Relaxed structures from a DFT study of a Si dangling bond (backed by two Si and one O) near the interface of HfO2/SiO2 on Si(001) (model 2)

They can include metastable forms and reference structures, such as a clean host or a free molecule. Learned potentials proposed many of the starting structures, and made any amorphous part.

A reaction's end (H5Hf33O130Si122, net moment 1 μB), relaxed in r2SCAN:
290
Lattice="10.8885 0 0 0 10.8885 0 -0.2638 -0.329 39.0348" pbc="T T T"
O 7.953 7.984 0.183
O 2.646 2.592 0.348
O 2.748 8.07 0.269
Si 9.022 9.176 0.546
Si 7.35 1.627 0.624
Si 1.649 6.889 0.584
Si 1.564 1.43 0.729
Si 8.967 3.439 0.71
Si 6.841 6.879 0.666
Si 3.74 3.718 0.788
Si 3.849 9.195 0.757
Si 10.774 8.021 1.723
Si 5.458 2.524 1.839
Si 8.024 5.237 1.9
Si 10.761 2.533 1.952
Si 2.662 10.737 2.035
Si 8.089 10.759 2.029
Si 2.615 5.314 2.062
Si 5.375 8.027 2.078
Si 9.459 6.638 3.192
Si 4.091 1.209 3.303
Si 1.201 3.942 3.335
Si 6.688 3.915 3.312
Si 1.211 9.338 3.254
Si 9.51 1.148 3.383
Si 4.018 6.628 3.398
Si 6.698 9.438 3.391
Si 2.657 2.575 4.627
Si 8.109 8.003 4.621
Si 8.089 2.554 4.655
Si 5.359 5.247 4.723
Si 10.757 5.314 4.673
Si 2.6 8.012 4.653
Si 10.832 10.676 4.72
Si 5.343 10.756 4.755
Si 1.32 1.191 6.012
Si 9.422 3.927 6.032
Si 6.742 6.644 6.012
Si 1.261 6.65 6.028
Si 3.956 9.363 6.045
Si 6.736 1.224 6.06
Si 3.981 3.91 6.065
Si 9.44 9.338 6.055
Si 5.374 2.571 7.42
Si 10.822 2.555 7.356
Si 2.62 5.295 7.398
Si 8.073 5.288 7.398
Si 5.349 7.991 7.37
Si 10.806 7.989 7.413
Si 2.63 10.729 7.418
Si 8.078 10.723 7.4
Si 9.454 1.208 8.738
Si 1.268 3.92 8.745
Si 6.709 9.344 8.742
Si 4.014 1.193 8.752
Si 6.726 3.947 8.787
Si 9.437 6.633 8.762
Si 3.989 6.65 8.768
Si 1.265 9.361 8.775
Si 2.658 2.571 10.083
Si 8.134 2.596 10.123
Si 5.35 5.298 10.141
Si 10.78 5.263 10.113
Si 8.073 7.991 10.115
Si 5.359 10.706 10.097
Si 10.756 10.699 10.11
Si 2.637 8.018 10.15
Si 1.264 1.195 11.371
Si 6.76 1.183 11.393
Si 4.009 3.908 11.486
Si 1.226 6.632 11.462
Si 6.728 6.65 11.506
Si 9.396 9.345 11.514
Si 4.017 9.385 11.514
Si 9.469 3.951 11.565
Si 2.585 -0.104 12.772
Si 0.018 2.529 12.815
Si 5.439 2.507 12.768
Si 2.6 5.282 12.796
Si 8.033 10.752 12.846
Si 8.047 5.304 12.936
Si 5.419 8.047 12.88
Si 10.739 7.954 12.869
Si 9.489 1.194 14.124
Si 3.966 1.265 14.104
Si 4.001 6.636 14.104
Si 1.258 9.371 14.106
Si 6.72 3.823 14.25
Si 1.366 3.863 14.24
Si 6.663 9.495 14.333
Si 9.343 6.701 14.374
Si 4.954 4.909 15.332
Si 3.383 3.13 15.442
Si 10.535 4.938 15.396
Si 2.805 8.18 15.379
Si 10.648 10.551 15.451
Si 8.371 2.667 15.551
Si 4.872 10.555 15.558
Si 8.278 8.476 15.71
O 9.417 3.866 15.92
O 3.869 9.306 15.919
O 9.528 9.484 16.033
H 0.412 0.301 16.628
O 0.443 5.341 16.739
O 2.084 7.474 16.656
H 5.256 5.259 16.75
O 5.047 0.413 17.008
O 8.041 1.895 16.95
O 3.786 2.725 17.012
O 7.557 8.33 17.194
Si 1.185 6.486 17.543
Si 4.641 1.698 17.927
O 0.015 7.365 18.223
Si 7.599 1.467 18.454
O 7.554 10.718 18.522
O 6.078 2.081 18.618
O 2.133 5.649 18.564
Si 7.577 9.106 18.627
O 3.883 7.464 19.112
O 3.584 1.505 19.172
O 8.9 8.627 19.436
O 4.192 9.986 19.441
O 6.335 8.527 19.529
O 8.644 2.039 19.559
Si 10.345 7.912 19.624
Si 3.07 6.207 19.739
Si 4.764 8.559 19.912
Si 3.637 0.348 20.27
O 4.182 5.186 20.275
O 0.58 8.786 20.32
O 10.466 3.818 20.587
O 9.961 6.606 20.578
Si 9.646 2.41 20.818
O 6.79 5.806 20.794
O 2.022 6.584 20.947
O 2.225 -0.11 20.973
O 10.73 1.162 21.006
Si 5.421 5.127 21.313
O 4.573 0.712 21.523
O 4.268 8.385 21.467
O 5.569 3.576 21.698
Hf 8.266 6.717 21.725
O 6.982 10.485 21.728
Hf 0.254 5.258 21.841
Hf 1.952 8.529 21.758
Si 1.011 0.561 21.94
O 8.776 2.461 22.196
O 9.121 8.656 22.238
Si 5.7 0.242 22.537
O 6.838 7.981 22.666
Si 7.723 9.381 22.674
O 0.67 10.037 22.717
O 9.206 5.457 22.839
O 5.085 5.778 22.822
O 1.662 1.604 22.94
O 0.573 7.383 23.003
O 0.008 3.732 23.082
O 2.05 5.044 23.15
O 6.106 1.511 23.475
Hf 5.414 3.531 23.637
Hf 4.931 7.734 23.645
O 2.927 8.22 23.564
O 5.411 10.008 23.709
Hf 9.127 3.345 23.936
Hf 1.635 3.213 24.141
Hf 10.368 8.89 24.065
O 8.175 10.094 24.057
O 3.692 2.788 24.324
O 7.208 4.003 24.289
Hf 1.961 6.583 24.496
O 8.95 7.75 25.008
Hf 6.707 0.38 25.236
O -0.112 2.428 25.224
O 3.825 6.544 25.191
O 8.279 1.87 25.279
O 6.156 7.508 25.306
O 0.651 5.241 25.367
O 0.098 10.278 25.442
O 0.66 7.849 25.648
O 5.221 4.343 25.874
O 9.106 4.493 25.935
Hf 9.972 6.353 26.14
O 5.845 1.928 26.164
O 2.066 3.362 26.159
Hf 9.819 0.845 26.296
Hf 3.923 2.683 26.434
Hf 7.182 3.59 26.407
Hf 7.485 8.55 26.493
O 5.733 10.012 26.456
O 8.232 10.474 26.545
Hf 5.17 6.259 26.763
Hf 0.239 3.722 27.038
O 3.314 0.886 27.197
Hf 1.231 9.461 27.178
O 3.105 8.721 27.29
O 6.857 5.226 27.538
O 8.951 7.538 27.512
O 9.734 2.34 27.691
O 0.057 0.062 27.901
O -0.149 5.569 27.882
O 6.233 7.752 27.874
Hf 4.522 10.067 28.146
O 3.82 6.105 28.244
O 7.251 2.788 28.312
O 3.861 3.379 28.342
O 1.122 2.698 28.528
O 0.755 8.063 28.513
O 6.467 10.066 29.104
Hf 2.835 1.72 29.154
Hf 2.731 7.612 29.245
O 2.361 10.221 29.182
Hf 9.928 7.125 29.312
O 4.643 0.826 29.375
Hf 10.483 1.381 29.453
Hf 7.171 4.482 29.531
O 8.609 0.719 29.619
Hf 6.614 1.257 29.565
O 4.42 8.567 29.673
O 8.882 5.431 29.75
Hf 6.372 8.075 29.93
Hf 4.107 4.659 30.004
O 5.903 5.983 30
O 8.514 8.376 30.109
O 5.67 3.158 30.27
O 1.428 1.237 30.519
O 2.693 5.954 30.507
O 2.906 3.166 30.823
O 10.49 10.415 30.792
O 10.465 2.843 31.045
O -0.162 6.443 31.017
O 1.865 8.205 31.053
Hf 1.623 10.174 31.18
Hf 8.512 10.279 31.237
O 7.85 3.803 31.381
O 7.029 1.091 31.503
Hf 9.698 4.716 31.579
O 6.749 9.201 31.682
Hf 1.363 2.701 32.029
O 3.378 10.409 32.037
O 4.934 4.689 32.146
Hf 1.562 6.52 32.245
Hf 6.158 2.845 32.327
O 0.809 4.576 32.483
O 5.416 7.378 32.553
O 1.108 0.709 32.913
O 4.733 1.579 32.923
Si 4.756 5.98 33.142
Si 6.178 8.707 33.127
O 8.853 10.325 33.211
Si 4.189 0.115 33.288
O 9.009 5.392 33.286
O 3.197 6.252 33.352
O 0.592 7.609 33.58
O 5.266 9.876 33.766
O 6.602 3.327 34.181
O 7.404 8.409 34.154
Si 1.658 0.901 34.425
O 1.587 2.601 34.375
O 5.626 5.761 34.477
O 3.141 0.318 34.551
Si 8.549 9.521 34.584
Si 9.254 5.152 34.852
O 10.197 3.815 34.997
Si 0.051 7.649 35.086
Si 6.417 4.547 35.2
O 9.917 8.902 35.217
Si 0.81 3.564 35.519
O 10.059 6.364 35.523
O 0.747 0.388 35.642
O 1.646 4.901 35.746
O 7.89 4.995 35.696
O 7.899 10.386 35.811
O 1.349 7.55 36.093
O 5.499 4.255 36.497
Si 1.945 6.172 36.728
O 0.741 2.663 36.86
O 3.563 6.186 36.914
Si 0.229 1.127 36.999
O 9.517 1.085 37.089
H 4.542 0.946 37.168
Si 8.349 -0.027 37.286
H 3.939 1.241 37.485
Si 4.691 5.185 37.537
O 7.119 0.67 38.106
O 1.165 5.888 38.139
O 8.993 9.642 38.165
O 0.85 0.454 38.323
H 9.085 3.5 38.362
O 5.762 6.056 38.38
O 3.924 4.122 38.459

A reaction's end (H5Hf33O130Si122, net moment 1 μB), relaxed in r2SCAN:
290
Lattice="10.8885 0 0 0 10.8885 0 -0.2638 -0.329 39.0348" pbc="T T T"
H 5.994 2.271 0.103
O 7.884 8.049 0.22
O 2.616 8.166 0.244
Si 7.351 1.703 0.283
O 2.608 2.641 0.388
Si 8.959 9.245 0.543
Si 1.553 6.967 0.584
Si 8.92 3.522 0.651
Si 6.785 6.928 0.687
Si 1.529 1.475 0.767
Si 3.74 9.259 0.752
Si 3.67 3.774 0.89
Si 10.675 8.081 1.764
Si 7.912 0.02 1.917
Si 10.678 2.59 1.928
Si 7.94 5.269 1.921
Si 2.51 5.406 2.074
Si 5.27 8.078 2.06
Si 2.584 10.782 2.099
Si 5.175 2.677 2.269
Si 9.361 6.686 3.22
Si 9.372 1.22 3.333
Si 1.102 4.002 3.338
Si 1.115 9.393 3.292
Si 6.593 9.526 3.344
Si 6.629 4.032 3.432
Si 3.929 6.7 3.417
Si 3.889 1.225 3.511
Si 8.001 8.088 4.613
Si 2.485 2.649 4.731
Si 8.016 2.611 4.697
Si 10.667 5.367 4.697
Si 2.511 8.071 4.689
Si 10.698 10.753 4.706
Si 5.266 5.363 4.791
Si 5.267 10.779 4.816
Si 1.155 1.251 6.07
Si 6.654 1.278 6.093
Si 3.887 3.982 6.099
Si 9.338 3.987 6.073
Si 1.174 6.7 6.054
Si 6.647 6.755 6.059
Si 3.867 9.405 6.098
Si 9.34 9.403 6.06
Si 5.284 2.631 7.441
Si 10.703 2.618 7.427
Si 2.531 5.357 7.44
Si 7.981 5.363 7.416
Si 5.256 8.061 7.439
Si 10.713 8.051 7.42
Si 2.524 10.792 7.436
Si 7.992 10.78 7.433
Si 3.921 1.252 8.768
Si 9.351 1.261 8.79
Si 1.183 3.977 8.785
Si 6.641 4.008 8.806
Si 3.903 6.702 8.815
Si 9.354 6.695 8.781
Si 1.175 9.412 8.796
Si 6.626 9.412 8.788
Si 2.579 2.625 10.111
Si 10.695 5.327 10.14
Si 7.996 8.047 10.143
Si 10.674 10.749 10.138
Si 5.27 10.775 10.127
Si 8.038 2.657 10.159
Si 5.27 5.347 10.174
Si 2.55 8.076 10.181
Si 1.191 1.24 11.393
Si 6.67 1.243 11.429
Si 3.934 3.956 11.517
Si 1.148 6.685 11.492
Si 6.659 6.696 11.53
Si 3.939 9.441 11.539
Si 9.322 9.394 11.543
Si 9.391 4.006 11.591
Si 2.511 -0.052 12.802
Si -0.053 2.578 12.828
Si 5.36 2.563 12.808
Si 2.524 5.329 12.819
Si 7.957 -0.085 12.864
Si 10.67 8.006 12.9
Si 5.351 8.096 12.893
Si 7.975 5.353 12.968
Si 9.422 1.241 14.134
Si 3.897 1.308 14.138
Si 3.938 6.682 14.114
Si 1.193 9.419 14.138
Si 1.303 3.896 14.259
Si 6.651 3.873 14.287
Si 6.604 9.532 14.349
Si 9.287 6.74 14.399
Si 4.883 4.963 15.362
Si 10.476 4.969 15.415
Si 2.753 8.223 15.393
Si 3.327 3.171 15.481
Si 10.581 10.604 15.471
Si 8.31 2.706 15.569
Si 4.822 10.592 15.571
Si 8.227 8.509 15.719
O 9.352 3.908 15.947
O 3.813 9.35 15.941
O 9.463 9.534 16.048
H 0.334 0.363 16.649
O 0.415 5.348 16.747
O 2.056 7.49 16.666
H 5.178 5.327 16.778
O 5.022 0.451 17.015
O 8.001 1.907 16.958
O 3.76 2.764 17.047
O 7.523 8.338 17.205
Si 1.167 6.489 17.546
Si 4.62 1.726 17.947
O -0.004 7.365 18.224
Si 7.576 1.472 18.464
O 2.129 5.646 18.549
O 7.524 10.723 18.532
O 6.06 2.096 18.643
Si 7.567 9.111 18.638
O 3.887 7.455 19.1
O 3.57 1.504 19.191
O 8.904 8.644 19.432
O 4.204 9.979 19.426
O 6.34 8.513 19.546
O 8.643 2.029 19.555
Si 10.336 7.908 19.629
Si 3.078 6.192 19.721
Si 4.765 8.549 19.904
O 4.194 5.172 20.25
Si 3.646 0.331 20.269
O 0.586 8.765 20.322
O 10.476 3.799 20.57
O 9.957 6.589 20.569
Si 9.659 2.39 20.804
O 6.807 5.769 20.777
O 2.035 6.563 20.935
O 2.237 -0.141 20.967
O 10.745 1.142 20.988
Si 5.43 5.102 21.292
O 4.588 0.684 21.52
O 4.266 8.374 21.456
O 5.571 3.55 21.677
Hf 8.275 6.675 21.726
Hf 1.968 8.506 21.749
O 7.002 10.457 21.713
Hf 0.271 5.234 21.825
Si 1.02 0.535 21.925
O 8.796 2.433 22.187
O 9.136 8.616 22.22
Si 5.721 0.212 22.526
O 6.852 7.953 22.649
Si 7.743 9.349 22.653
O 0.676 10.013 22.703
O 9.232 5.421 22.835
O 5.104 5.758 22.799
O 1.681 1.574 22.923
O 0.591 7.35 22.99
O 0.039 3.699 23.059
O 2.077 5.014 23.126
O 6.138 1.479 23.46
Hf 5.443 3.494 23.617
Hf 4.949 7.707 23.634
O 2.943 8.195 23.557
O 5.436 9.979 23.699
Hf 9.163 3.313 23.923
Hf 10.386 8.855 24.045
O 8.206 10.057 24.036
Hf 1.667 3.184 24.121
O 3.722 2.746 24.301
O 7.239 3.966 24.267
Hf 1.989 6.548 24.476
O 8.975 7.706 24.989
Hf 6.747 0.34 25.22
O -0.074 2.393 25.207
O 3.854 6.508 25.169
O 8.316 1.832 25.265
O 0.684 5.198 25.344
O 6.186 7.472 25.285
O 0.13 10.237 25.417
O 0.687 7.808 25.633
O 5.253 4.299 25.846
O 9.138 4.451 25.919
O 5.881 1.885 26.149
O 2.107 3.327 26.14
Hf 10.002 6.308 26.116
Hf 9.861 0.807 26.279
Hf 3.958 2.634 26.413
Hf 7.214 3.547 26.382
O 5.778 9.969 26.439
Hf 7.522 8.507 26.476
O 8.275 10.431 26.524
Hf 5.207 6.213 26.735
Hf 0.286 3.678 27.024
Hf 1.273 9.41 27.142
O 3.354 0.839 27.176
O 3.148 8.676 27.268
O 6.89 5.177 27.517
O 8.99 7.488 27.492
O 9.791 2.297 27.676
O 0.123 0.022 27.87
O -0.101 5.529 27.858
O 6.27 7.701 27.85
Hf 4.572 10.015 28.132
O 3.863 6.054 28.213
O 7.308 2.74 28.284
O 3.914 3.326 28.322
O 1.179 2.653 28.515
O 0.804 8.02 28.489
Hf 2.889 1.663 29.137
O 6.522 10.009 29.081
Hf 2.778 7.558 29.215
O 2.429 10.182 29.174
O 4.703 0.779 29.348
Hf 9.986 7.063 29.284
Hf 10.547 1.327 29.433
Hf 6.676 1.206 29.536
Hf 7.226 4.427 29.505
O 8.671 0.658 29.554
O 4.468 8.509 29.649
O 8.94 5.369 29.725
Hf 6.415 8.01 29.905
Hf 4.165 4.599 29.981
O 5.952 5.923 29.974
O 8.566 8.31 30.075
O 5.732 3.102 30.248
O 1.49 1.185 30.511
O 2.749 5.895 30.473
O 10.558 10.366 30.74
O 2.965 3.113 30.81
O 10.522 2.782 31.033
O -0.108 6.382 30.993
O 1.911 8.147 31.023
Hf 1.691 10.118 31.163
Hf 8.572 10.208 31.16
O 7.908 3.751 31.36
O 7.12 1.039 31.462
Hf 9.756 4.657 31.56
O 6.797 9.15 31.636
Hf 1.424 2.642 32.016
O 3.449 10.313 32.028
O 5.001 4.624 32.128
Hf 1.627 6.451 32.21
Hf 6.232 2.794 32.306
O 0.867 4.516 32.465
O 5.492 7.302 32.51
O 4.829 1.493 32.847
O 1.206 0.65 32.914
Si 4.822 5.916 33.119
Si 6.259 8.629 33.081
O 8.963 10.222 33.118
Si 4.29 0.039 33.251
O 9.066 5.309 33.276
O 3.263 6.193 33.317
O 0.666 7.512 33.561
O 5.36 9.795 33.741
O 7.511 8.303 34.066
O 6.609 3.271 34.182
Si 1.785 0.852 34.415
O 1.664 2.553 34.366
O 3.276 0.293 34.527
O 5.67 5.713 34.471
Si 8.657 9.416 34.481
Si 9.303 5.078 34.845
O 10.256 3.747 34.998
Si 0.124 7.564 35.062
Si 6.446 4.493 35.206
O 10.017 8.836 35.159
Si 0.872 3.505 35.513
O 10.107 6.298 35.506
O 0.943 0.304 35.664
O 7.934 4.921 35.683
O 8.006 10.284 35.689
O 1.682 4.85 35.774
O 1.407 7.489 36.084
O 5.528 4.226 36.514
O 0.835 2.601 36.849
Si 1.954 6.117 36.769
O 9.656 0.976 36.961
Si 0.361 1.055 36.983
O 3.559 6.097 37.013
Si 8.497 -0.137 37.144
Si 4.735 5.13 37.592
O 7.273 0.603 37.876
O 9.067 9.563 38.113
O 1.12 5.892 38.161
O 0.903 0.434 38.364
H 9.119 3.702 38.364
O 5.798 6.07 38.364
O 4.085 4.055 38.592
H 4.095 9.557 38.59

A reaction's end (H5Hf33O130Si122, net moment 1 μB), relaxed in HSE06:
290
Lattice="10.8885 0 0 0 10.8885 0 -0.2638 -0.329 39.0348" pbc="T T T"
O 7.961 7.975 0.215
O 2.742 8.072 0.317
O 2.663 2.586 0.381
Si 1.648 6.892 0.625
Si 9.024 9.168 0.574
Si 1.577 1.429 0.747
Si 7.36 1.622 0.661
Si 6.843 6.875 0.687
Si 8.97 3.431 0.75
Si 3.751 3.714 0.819
Si 3.85 9.191 0.792
Si 10.773 8.019 1.756
Si 5.467 2.517 1.867
Si 8.024 5.234 1.925
Si 10.771 2.524 1.975
Si 2.619 5.308 2.089
Si 5.379 8.019 2.103
Si 2.663 10.735 2.062
Si 8.094 10.75 2.056
Si 9.46 6.631 3.214
Si 4.097 1.203 3.324
Si 6.693 3.91 3.335
Si 1.212 9.335 3.277
Si 9.519 1.139 3.402
Si 1.206 3.934 3.356
Si 4.024 6.62 3.421
Si 6.701 9.43 3.413
Si 2.663 2.569 4.642
Si 8.112 7.996 4.638
Si 8.097 2.547 4.667
Si 5.363 5.239 4.742
Si 10.76 5.306 4.688
Si 2.604 8.007 4.666
Si 10.836 10.669 4.741
Si 5.347 10.749 4.771
Si 1.326 1.185 6.024
Si 9.426 3.919 6.044
Si 1.265 6.643 6.037
Si 6.746 6.636 6.024
Si 6.742 1.217 6.069
Si 3.985 3.902 6.079
Si 9.443 9.33 6.068
Si 3.96 9.356 6.057
Si 10.828 2.547 7.362
Si 5.38 2.562 7.426
Si 2.623 5.288 7.404
Si 8.077 5.28 7.405
Si 5.352 7.982 7.376
Si 10.81 7.981 7.419
Si 2.634 10.722 7.425
Si 8.081 10.716 7.406
Si 9.459 1.2 8.738
Si 1.272 3.912 8.748
Si 6.713 9.335 8.742
Si 4.019 1.184 8.754
Si 6.731 3.938 8.789
Si 3.992 6.642 8.769
Si 9.441 6.624 8.764
Si 1.269 9.353 8.778
Si 2.664 2.563 10.08
Si 8.141 2.588 10.12
Si 5.353 5.289 10.137
Si 10.784 5.254 10.109
Si 2.64 8.008 10.147
Si 8.076 7.983 10.111
Si 5.363 10.696 10.093
Si 10.758 10.691 10.106
Si 1.267 1.187 11.361
Si 6.766 1.173 11.382
Si 4.015 3.899 11.482
Si 1.23 6.622 11.453
Si 6.73 6.639 11.496
Si 9.399 9.338 11.507
Si 4.021 9.375 11.505
Si 9.476 3.942 11.56
Si 0.024 2.519 12.806
Si 5.447 2.496 12.753
Si 2.603 5.271 12.784
Si 8.036 10.744 12.834
Si 2.587 10.773 12.754
Si 8.049 5.294 12.919
Si 10.742 7.944 12.852
Si 5.422 8.034 12.866
Si 9.493 1.185 14.111
Si 3.972 1.251 14.079
Si 4.003 6.624 14.087
Si 1.262 9.36 14.085
Si 6.729 3.811 14.231
Si 1.372 3.852 14.227
Si 9.344 6.691 14.349
Si 6.666 9.482 14.312
Si 4.957 4.891 15.303
Si 3.39 3.114 15.413
Si 10.538 4.933 15.373
Si 2.807 8.17 15.358
Si 10.652 10.537 15.428
Si 8.38 2.663 15.535
Si 4.876 10.54 15.528
Si 8.282 8.463 15.685
O 9.421 3.865 15.894
O 3.872 9.296 15.886
O 9.534 9.466 15.995
H 0.412 0.28 16.609
O 2.083 7.471 16.636
H 5.26 5.241 16.72
O 0.44 5.348 16.713
O 8.055 1.896 16.936
O 5.055 0.398 16.976
O 3.796 2.705 16.98
O 7.567 8.325 17.172
Si 1.187 6.482 17.522
Si 4.649 1.68 17.895
O 0.022 7.359 18.21
Si 7.61 1.458 18.433
O 2.132 5.637 18.535
O 7.578 10.71 18.499
O 6.085 2.06 18.585
Si 7.577 9.1 18.603
O 3.593 1.485 19.137
O 3.903 7.422 19.076
O 8.884 8.595 19.427
O 4.14 9.953 19.394
O 8.646 2.028 19.545
O 6.319 8.544 19.494
Si 10.341 7.9 19.605
Si 3.071 6.185 19.712
Si 4.747 8.544 19.871
Si 3.628 0.326 20.232
O 4.169 5.161 20.263
O 0.565 8.78 20.306
O 10.466 3.797 20.575
O 9.96 6.598 20.56
Si 9.645 2.394 20.805
O 6.773 5.799 20.774
O 2.02 6.574 20.911
O 2.219 -0.112 20.951
O 10.729 1.15 20.996
Si 5.413 5.111 21.294
O 4.242 8.373 21.421
O 4.582 0.673 21.472
O 5.572 3.564 21.683
Hf 8.256 6.713 21.689
Hf 1.953 8.512 21.726
Hf 0.239 5.242 21.825
O 6.985 10.475 21.752
Si 1.011 0.548 21.924
O 8.777 2.441 22.182
O 9.093 8.655 22.263
Si 5.676 0.214 22.525
O 6.813 7.95 22.638
Si 7.682 9.35 22.699
O 0.677 10.023 22.7
O 9.193 5.449 22.793
O 5.076 5.752 22.805
O 1.654 1.59 22.928
O 0.572 7.365 22.981
O -0.009 3.726 23.078
O 2.027 5.027 23.134
O 6.052 1.485 23.471
O 2.917 8.186 23.526
Hf 5.404 3.538 23.62
Hf 4.918 7.725 23.633
O 5.363 9.971 23.672
Hf 9.113 3.326 23.923
Hf 10.383 8.859 24.042
Hf 1.614 3.196 24.129
O 8.073 10.02 24.117
O 3.68 2.82 24.323
O 7.198 3.983 24.276
Hf 1.961 6.565 24.475
O 8.96 7.72 24.98
Hf 6.679 0.397 25.239
O -0.13 2.415 25.212
O 3.818 6.556 25.186
O 8.268 1.859 25.269
O 6.144 7.519 25.286
O 0.654 5.229 25.368
O 0.058 10.248 25.436
O 0.658 7.827 25.616
O 5.222 4.379 25.861
O 9.096 4.485 25.909
O 5.828 1.969 26.142
O 2.044 3.336 26.148
Hf 9.976 6.341 26.131
Hf 9.808 0.836 26.297
Hf 3.926 2.754 26.422
Hf 7.175 3.604 26.399
Hf 7.518 8.564 26.427
O 5.708 10.045 26.451
O 8.212 10.495 26.559
Hf 5.173 6.299 26.767
Hf 0.223 3.708 27.028
O 3.095 8.801 27.233
Hf 1.197 9.424 27.174
O 3.348 0.985 27.272
O 6.844 5.232 27.535
O 8.977 7.564 27.479
O 9.737 2.325 27.688
O 6.293 7.775 27.831
O 0.071 0.062 27.892
O 10.692 5.538 27.871
Hf 4.489 10.134 28.138
O 7.237 2.801 28.307
O 3.874 3.512 28.328
O 3.835 6.213 28.261
O 1.113 2.726 28.538
O 0.748 7.997 28.479
O 6.464 10.128 29.081
Hf 2.9 1.904 29.181
O 2.318 10.031 29.21
Hf 9.924 7.115 29.303
Hf 2.723 7.729 29.284
O 4.61 0.846 29.439
Hf 10.517 1.38 29.456
Hf 7.168 4.495 29.526
Hf 6.608 1.276 29.581
O 4.468 8.618 29.638
O 8.617 0.77 29.662
O 8.871 5.444 29.766
Hf 6.417 8.141 29.863
Hf 4.135 4.795 30.018
O 5.938 6.039 29.992
O 8.553 8.43 30.077
O 5.653 3.207 30.267
O 1.511 1.254 30.497
O 2.721 6.053 30.536
O 2.9 3.285 30.815
O 10.504 10.489 30.817
O 10.498 2.845 31.047
O -0.163 6.429 31.012
O 1.809 8.23 31.105
Hf 1.634 10.198 31.199
Hf 8.526 10.317 31.262
O 7.849 3.797 31.369
O 7.003 1.108 31.518
Hf 9.698 4.71 31.584
O 6.786 9.174 31.679
Hf 1.385 2.729 32.029
O 4.957 4.763 32.143
O 3.378 10.389 32.076
Hf 6.139 2.882 32.322
Hf 1.547 6.529 32.266
O 0.798 4.581 32.492
O 5.353 7.446 32.646
O 1.143 0.759 32.924
O 4.671 1.638 32.869
Si 6.182 8.751 33.137
Si 4.74 6.018 33.181
O 8.854 10.346 33.236
Si 4.196 0.163 33.283
O 9.011 5.361 33.299
O 3.172 6.227 33.379
O 0.576 7.59 33.616
O 5.328 9.979 33.746
O 6.554 3.326 34.19
O 7.396 8.442 34.172
Si 1.684 0.939 34.44
O 1.596 2.632 34.402
O 5.611 5.765 34.505
O 3.17 0.366 34.563
Si 8.548 9.538 34.606
Si 9.243 5.141 34.868
O 10.197 3.818 35.03
Si 0.03 7.641 35.114
Si 6.394 4.543 35.215
O 9.91 8.905 35.231
O 10.024 6.366 35.541
Si 0.807 3.572 35.551
O 0.775 0.406 35.65
O 7.876 4.969 35.698
O 1.631 4.909 35.793
O 7.909 10.394 35.843
O 1.322 7.545 36.128
O 5.486 4.263 36.519
Si 1.931 6.177 36.771
O 0.742 2.663 36.883
Si 0.249 1.123 37.014
O 3.547 6.186 36.959
O 9.54 1.066 37.115
H 4.631 0.811 37.224
Si 8.362 -0.03 37.318
H 3.978 1.023 37.512
Si 4.687 5.19 37.566
O 7.142 0.675 38.142
O 1.155 5.899 38.181
O 8.995 9.635 38.197
O 0.876 0.458 38.338
H 9.081 3.486 38.4
O 5.763 6.06 38.402
O 3.944 4.123 38.5
